Relaxed structures: P42/mnm MgF2(110) on C2/c Nb2O5(100)

4 cells of MgF2(110) on 3 of Nb2O5(100), with [1-11] along [011]; the film is strained by +3.2% and −0.1% in the plane and −0.1% along its normal. The learned potential PET-MAD placed the film on the substrate, for up to three pairs of terminations. DFT then relaxed up to 6 Å on each side of the interface, with the rest of the substrate held and the rest of the film rigid, and the same atoms of each slab alone.

The strained slab of P42/mnm MgF2(110) alone (96 F and 48 Mg atoms), relaxed in r2SCAN+rVV10:
144
Lattice="4.868 5.5447 0 -9.7361 5.5447 0 0 0 32" pbc="T T F"
F -5.435 4.155 6.581
F 1.868 4.155 6.582
F -6.651 6.927 6.582
F 0.651 6.927 6.581
Mg -4.826 2.769 7.713
Mg -6.043 5.541 7.714
Mg 1.259 5.541 7.714
Mg -7.26 8.313 7.714
F 0.576 1.893 7.766
F -2.925 3.643 7.766
F -7.943 4.665 7.766
F -0.641 4.665 7.766
F -4.142 6.415 7.766
F 3.16 6.415 7.767
F -1.858 7.437 7.766
F -5.359 9.188 7.767
Mg -1.175 2.768 7.956
Mg -9.694 5.54 7.956
Mg -2.392 5.54 7.956
Mg -3.609 8.313 7.956
F -5.434 4.155 9.126
F 1.868 4.155 9.126
F -6.651 6.927 9.126
F 0.65 6.927 9.126
F -1.174 2.768 9.874
F -9.693 5.541 9.874
F -2.391 5.54 9.873
F -3.608 8.313 9.874
F 1.268 2.226 11.13
F -3.615 3.311 11.129
Mg -5.433 4.155 11.093
Mg 1.869 4.155 11.093
F -7.252 4.998 11.131
F 0.051 4.998 11.13
F -4.832 6.083 11.129
F 2.47 6.083 11.128
Mg -6.65 6.927 11.093
Mg 0.652 6.927 11.093
F -1.167 7.771 11.13
F -6.049 8.855 11.128
Mg -0.565 1.382 11.164
Mg -1.782 4.154 11.164
Mg -2.999 6.927 11.164
Mg -4.216 9.699 11.164
F -1.175 2.768 12.415
F -9.694 5.54 12.415
F -2.392 5.54 12.415
F -3.609 8.313 12.415
F -5.432 4.156 13.104
F 1.87 4.156 13.104
F -6.649 6.928 13.104
F 0.653 6.928 13.104
F 0.64 1.921 14.38
Mg -4.824 2.769 14.38
Mg -1.174 2.771 14.38
F -2.986 3.62 14.382
F -7.879 4.694 14.38
F -0.577 4.694 14.38
Mg -9.693 5.544 14.38
Mg -6.041 5.542 14.38
Mg -2.391 5.543 14.38
Mg 1.261 5.542 14.38
F -4.203 6.393 14.382
F 3.099 6.393 14.382
F -1.794 7.466 14.38
Mg -7.258 8.314 14.38
Mg -3.607 8.316 14.38
F -5.42 9.165 14.382
F -5.434 4.154 15.655
F 1.868 4.154 15.655
F -6.651 6.926 15.655
F 0.651 6.926 15.655
F -1.172 2.77 16.345
F -9.691 5.542 16.345
F -2.389 5.542 16.345
F -3.606 8.315 16.345
Mg -0.564 1.383 17.62
F 1.274 2.234 17.622
F -3.619 3.308 17.62
Mg -5.433 4.157 17.62
Mg -1.781 4.156 17.62
Mg 1.869 4.157 17.62
F -7.245 5.006 17.622
F 0.057 5.006 17.622
F -4.836 6.08 17.62
F 2.466 6.08 17.62
Mg -6.65 6.93 17.62
Mg -2.998 6.928 17.62
Mg 0.652 6.93 17.62
F -1.16 7.779 17.622
F -6.053 8.852 17.62
Mg -4.215 9.7 17.62
F -1.175 2.768 18.895
F -9.694 5.54 18.895
F -2.392 5.54 18.895
F -3.609 8.313 18.895
F -5.432 4.156 19.585
F 1.87 4.156 19.585
F -6.649 6.928 19.585
F 0.653 6.928 19.585
Mg -4.823 2.77 20.834
Mg -6.04 5.542 20.834
Mg 1.262 5.542 20.834
Mg -7.257 8.315 20.834
F 0.648 1.926 20.874
Mg -1.172 2.77 20.907
F -2.989 3.613 20.878
F -7.872 4.698 20.874
F -0.569 4.698 20.874
Mg -9.691 5.542 20.907
Mg -2.389 5.542 20.907
F -4.206 6.386 20.878
F 3.096 6.386 20.878
F -1.786 7.471 20.874
Mg -3.606 8.315 20.907
F -5.423 9.158 20.878
F -5.435 4.153 22.126
F 1.867 4.153 22.126
F -6.652 6.926 22.126
F 0.65 6.926 22.126
F -1.174 2.772 22.879
F -9.693 5.544 22.879
F -2.391 5.544 22.879
F -3.608 8.317 22.879
Mg -5.433 4.155 24.039
Mg 1.869 4.155 24.039
Mg -6.65 6.928 24.039
Mg 0.652 6.928 24.039
F 1.337 2.257 24.241
F -3.68 3.281 24.243
F -7.182 5.03 24.241
F 0.12 5.029 24.241
F -4.897 6.053 24.243
F 2.405 6.053 24.243
F -1.097 7.802 24.241
F -6.114 8.825 24.243
Mg -0.566 1.386 24.276
Mg -1.783 4.158 24.276
Mg -3 6.931 24.276
Mg -4.217 9.703 24.276
F -1.177 2.771 25.424
F -9.696 5.544 25.424
F -2.394 5.544 25.424
F -3.611 8.316 25.424
